Relaxed structures: Fm-3m SrTe(100) on Fdd2 PtF4(100)

6 cells of SrTe(100) on 5 of PtF4(100), with [01-1] along [01-3]; the film is strained by +1.5% and −2.3% in the plane and +0.4% along its normal. The learned potential PET-MAD placed the film on the substrate, for up to three pairs of terminations. DFT then relaxed up to 6 Å on each side of the interface, with the rest of the substrate held and the rest of the film rigid, and the same atoms of each slab alone.

The interface (160 F, 40 Pt, 36 Sr and 36 Te atoms), relaxed in r2SCAN+rVV10:
272
Lattice="8.3004 4.7977 0 -11.0672 9.5955 0 0 0 50.4" pbc="T T F"
F -5.16 4.91 6.628
F 0.374 4.91 6.628
F 5.907 4.91 6.628
F -7.927 9.708 6.628
F -2.393 9.708 6.628
F 1.679 2.529 6.905
F -6.621 7.327 6.905
F -1.088 7.327 6.905
F 4.446 7.327 6.905
F -3.854 12.124 6.905
F 0.042 0.095 7.707
F -2.725 4.893 7.707
F 2.809 4.893 7.707
F -5.491 9.69 7.707
F 0.042 9.69 7.707
Pt -4.353 3.958 8.004
Pt 1.181 3.958 8.004
Pt 6.714 3.958 8.004
Pt -7.12 8.756 8.004
Pt -1.586 8.756 8.004
F -0.644 3.02 8.39
F 4.89 3.02 8.39
F -8.944 7.818 8.39
F -3.41 7.818 8.39
F 2.123 7.818 8.39
F -4.983 5.491 9.17
F 0.551 5.491 9.17
F 6.084 5.491 9.17
F -7.75 10.289 9.17
F -2.216 10.289 9.17
F 2.096 2.948 9.466
F -6.205 7.746 9.466
F -0.671 7.746 9.466
F 4.862 7.746 9.466
F -3.438 12.543 9.466
Pt -1.592 2.362 10.027
Pt 3.942 2.362 10.027
Pt -4.358 7.16 10.027
Pt 1.175 7.16 10.027
Pt -1.592 11.957 10.027
F 0.019 1.65 10.698
F -2.748 6.447 10.698
F 2.786 6.447 10.698
F -5.515 11.245 10.698
F 0.019 11.245 10.698
F -1.35 4.066 11.094
F 4.184 4.066 11.094
F -9.65 8.864 11.094
F -4.117 8.864 11.094
F 1.417 8.864 11.094
F 2.776 1.687 11.543
F -4.215 4.084 11.463
F 1.319 4.084 11.463
F 6.853 4.084 11.463
F -5.525 6.484 11.543
F 0.009 6.484 11.543
F 5.543 6.484 11.543
F -6.981 8.882 11.463
F -1.448 8.882 11.463
F -2.758 11.282 11.543
Pt -0.029 4.798 12.551
Pt 5.504 4.798 12.551
Pt -8.33 9.595 12.551
Pt -2.796 9.595 12.551
Pt 2.737 9.595 12.551
F 1.265 0.813 13.691
F -2.905 3.202 13.721
F -0.119 3.212 13.719
F 2.629 3.202 13.721
F 5.415 3.212 13.719
F -4.288 5.601 13.689
F -1.502 5.611 13.691
F 1.246 5.601 13.689
F 4.031 5.611 13.691
F 6.779 5.6 13.689
F -8.419 8.01 13.719
F -5.671 7.999 13.721
F -2.886 8.01 13.719
F -0.138 7.999 13.721
F 2.648 8.01 13.719
F -7.055 10.398 13.689
F -4.269 10.409 13.691
F -1.521 10.398 13.689
F 1.265 10.408 13.691
F -2.905 12.797 13.721
Pt 1.354 2.399 14.86
Pt -6.946 7.197 14.86
Pt -1.413 7.197 14.86
Pt 4.121 7.197 14.86
Pt -4.18 11.994 14.86
F -0.119 1.586 16
F 2.629 1.596 15.998
F -4.269 3.985 16.028
F -1.521 3.995 16.03
F 1.265 3.985 16.028
F 4.013 3.995 16.03
F 6.798 3.985 16.028
F -5.671 6.394 15.998
F -2.886 6.384 16
F -0.138 6.394 15.998
F 2.648 6.384 16
F 5.396 6.394 15.998
F -9.822 8.793 16.03
F -7.036 8.783 16.028
F -4.288 8.793 16.03
F -1.502 8.783 16.028
F 1.246 8.793 16.03
F -5.652 11.181 16
F -2.905 11.192 15.998
F -0.119 11.181 16
Pt -2.796 4.798 17.169
Pt 2.737 4.798 17.169
Pt 8.271 4.798 17.169
Pt -5.563 9.595 17.169
Pt -0.029 9.595 17.169
F 1.246 0.803 18.307
F -2.886 3.212 18.337
F -0.138 3.202 18.339
F 2.648 3.212 18.337
F 5.396 3.202 18.339
F -4.269 5.611 18.309
F -1.521 5.601 18.307
F 1.265 5.611 18.309
F 4.013 5.601 18.307
F 6.798 5.611 18.309
F -8.438 7.999 18.339
F -5.652 8.01 18.337
F -2.905 7.999 18.339
F -0.119 8.01 18.337
F 2.629 7.999 18.339
F -7.036 10.409 18.309
F -4.288 10.398 18.307
F -1.502 10.408 18.309
F 1.246 10.398 18.307
F -2.886 12.807 18.337
Pt -1.413 2.399 19.477
Pt 4.121 2.399 19.477
Pt -4.18 7.197 19.477
Pt 1.354 7.197 19.477
Pt -1.413 11.994 19.477
F 1.203 3.971 20.496
F -0.11 6.248 20.545
F -5.694 6.367 20.539
F -7.157 8.81 20.532
F -8.453 11.09 20.494
F -0.135 1.595 20.59
F -4.423 4.032 20.646
F 4.034 4.009 20.61
F 6.661 4.019 20.62
F -2.913 6.391 20.603
F 2.647 6.401 20.576
F 5.373 6.358 20.555
F -1.486 8.73 20.589
F -9.797 8.784 20.632
F 1.282 8.81 20.63
F -2.847 11.052 20.605
F -5.662 11.189 20.58
F -0.136 11.212 20.607
F -1.456 3.951 20.677
F -4.157 8.761 20.665
Pt 0.072 4.729 21.782
Pt 5.471 4.847 21.805
Pt -5.589 4.898 21.828
Pt -2.648 9.518 21.833
Pt -8.313 9.613 21.768
F 2.758 3.137 22.447
F 0.048 7.913 22.524
F -5.554 8.049 22.511
F -2.775 3.13 22.599
F -2.692 12.894 22.557
F 1.44 5.561 22.735
F -6.943 10.429 22.738
F 6.856 5.635 22.782
F -4.213 5.659 22.844
F -1.333 10.376 22.846
F 5.575 3.266 23.035
F 0.151 3.216 23.113
F 4.103 5.778 23.124
F -8.255 8.173 23.148
F -3.986 10.405 23.107
F -1.183 5.509 23.201
F -2.51 7.993 23.18
F 2.748 8.239 23.163
F -9.587 10.442 23.166
F 1.444 10.641 23.208
Pt 1.837 2.598 24.047
Pt -3.803 12.202 23.973
Pt -0.815 7.24 24.103
Pt -6.569 7.637 24.092
Pt 4.394 7.561 24.099
F 3.525 2.101 24.812
F 2.27 4.325 24.766
F -4.885 7.084 24.823
F -0.45 8.988 24.824
F -3.57 13.908 24.842
F 0.867 6.693 24.877
F 5.933 6.728 24.888
F -6.139 9.359 24.873
F -2.175 11.778 24.931
F -3.188 4.357 24.963
Te 0.914 1.983 26.551
Te -1.424 6.182 26.634
Te -7.749 7.47 26.587
Te 2.891 8.252 26.652
Sr 1.858 5.246 26.799
Sr -6.768 10.767 26.784
Sr -2.221 2.894 26.947
Sr -2.744 13.154 26.902
Sr -4.546 6.738 27.023
Te 5.092 4.37 27.149
Sr -0.448 9.258 27.058
Te -3.652 9.969 27.058
Sr 1.083 2.052 30.228
Te 1.921 5.236 30.249
Sr 2.932 8.365 30.221
Te -2.127 2.883 30.271
Sr 5.197 4.418 30.282
Sr -1.25 6.079 30.272
Te -4.485 6.792 30.306
Sr -7.686 7.649 30.268
Te -0.291 9.252 30.313
Sr -3.595 10.07 30.281
Te -6.826 10.798 30.271
Te -2.577 13.261 30.269
Te 1.06 2.038 33.6
Sr -2.168 2.838 33.6
Te 5.21 4.437 33.6
Sr 1.982 5.237 33.6
Te -1.246 6.037 33.6
Sr -4.474 6.836 33.6
Te -7.702 7.636 33.6
Te 2.905 8.435 33.6
Sr -0.324 9.235 33.6
Te -3.551 10.035 33.6
Sr -6.779 10.834 33.6
Sr -2.629 13.233 33.6
Sr 1.06 2.038 36.951
Te -2.168 2.838 36.951
Sr 5.21 4.437 36.951
Te 1.982 5.237 36.951
Sr -1.246 6.037 36.951
Te -4.474 6.836 36.951
Sr -7.702 7.636 36.951
Sr 2.905 8.435 36.951
Te -0.324 9.235 36.951
Sr -3.551 10.035 36.951
Te -6.779 10.834 36.951
Te -2.629 13.233 36.951
Te 1.065 2.04 40.26
Sr -2.16 2.84 40.304
Te 5.216 4.439 40.26
Sr 1.99 5.239 40.304
Te -1.24 6.038 40.26
Sr -4.466 6.838 40.304
Te -7.696 7.638 40.26
Te 2.91 8.437 40.26
Sr -0.316 9.237 40.304
Te -3.546 10.036 40.26
Sr -6.771 10.836 40.304
Sr -2.621 13.235 40.304
Sr 1.067 2.039 43.519
Sr 5.217 4.438 43.519
Sr -1.239 6.037 43.519
Sr -7.694 7.636 43.519
Sr 2.912 8.436 43.519
Sr -3.544 10.035 43.519
Te -2.161 2.84 43.649
Te 1.989 5.239 43.649
Te -4.467 6.838 43.649
Te -0.317 9.237 43.649
Te -6.773 10.836 43.649
Te -2.623 13.235 43.649

The strained slab of Fm-3m SrTe(100) alone (36 Sr and 36 Te atoms), relaxed in r2SCAN+rVV10:
72
Lattice="8.3004 4.7977 0 -11.0672 9.5955 0 0 0 30.24" pbc="T T F"
Te 0.965 2.094 6.747
Te 5.116 4.493 6.747
Te -1.34 6.092 6.747
Te -7.796 7.691 6.747
Te 2.81 8.491 6.747
Te -3.646 10.09 6.747
Sr -2.262 2.892 6.876
Sr 1.888 5.291 6.876
Sr -4.568 6.891 6.876
Sr -0.418 9.289 6.876
Sr -6.873 10.889 6.876
Sr -2.723 13.287 6.876
Sr 0.963 2.092 10.092
Te -2.265 2.893 10.135
Sr 5.113 4.491 10.092
Te 1.885 5.292 10.135
Sr -1.342 6.09 10.092
Te -4.571 6.891 10.135
Sr -7.798 7.69 10.092
Sr 2.808 8.489 10.092
Te -0.421 9.29 10.135
Sr -3.648 10.089 10.092
Te -6.877 10.889 10.135
Te -2.726 13.288 10.135
Te 0.959 2.093 13.444
Sr -2.269 2.893 13.444
Te 5.11 4.492 13.444
Sr 1.882 5.292 13.444
Te -1.346 6.091 13.444
Sr -4.574 6.891 13.444
Te -7.802 7.69 13.444
Te 2.804 8.49 13.444
Sr -0.424 9.29 13.444
Te -3.652 10.089 13.444
Sr -6.88 10.889 13.444
Sr -2.73 13.288 13.444
Sr 0.959 2.093 16.795
Te -2.269 2.893 16.795
Sr 5.11 4.492 16.795
Te 1.882 5.292 16.795
Sr -1.346 6.091 16.795
Te -4.574 6.891 16.795
Sr -7.802 7.69 16.795
Sr 2.804 8.49 16.795
Te -0.424 9.29 16.795
Sr -3.652 10.089 16.795
Te -6.88 10.889 16.795
Te -2.73 13.288 16.795
Te 0.965 2.095 20.104
Sr -2.261 2.895 20.148
Te 5.115 4.494 20.104
Sr 1.89 5.293 20.148
Te -1.341 6.093 20.104
Sr -4.566 6.893 20.148
Te -7.797 7.692 20.104
Te 2.809 8.492 20.104
Sr -0.416 9.292 20.148
Te -3.646 10.091 20.104
Sr -6.872 10.891 20.148
Sr -2.722 13.29 20.148
Sr 0.967 2.093 23.363
Sr 5.117 4.492 23.363
Sr -1.339 6.092 23.363
Sr -7.795 7.691 23.363
Sr 2.811 8.49 23.363
Sr -3.645 10.09 23.363
Te -2.262 2.894 23.493
Te 1.888 5.293 23.493
Te -4.568 6.892 23.493
Te -0.417 9.291 23.493
Te -6.873 10.89 23.493
Te -2.723 13.289 23.493
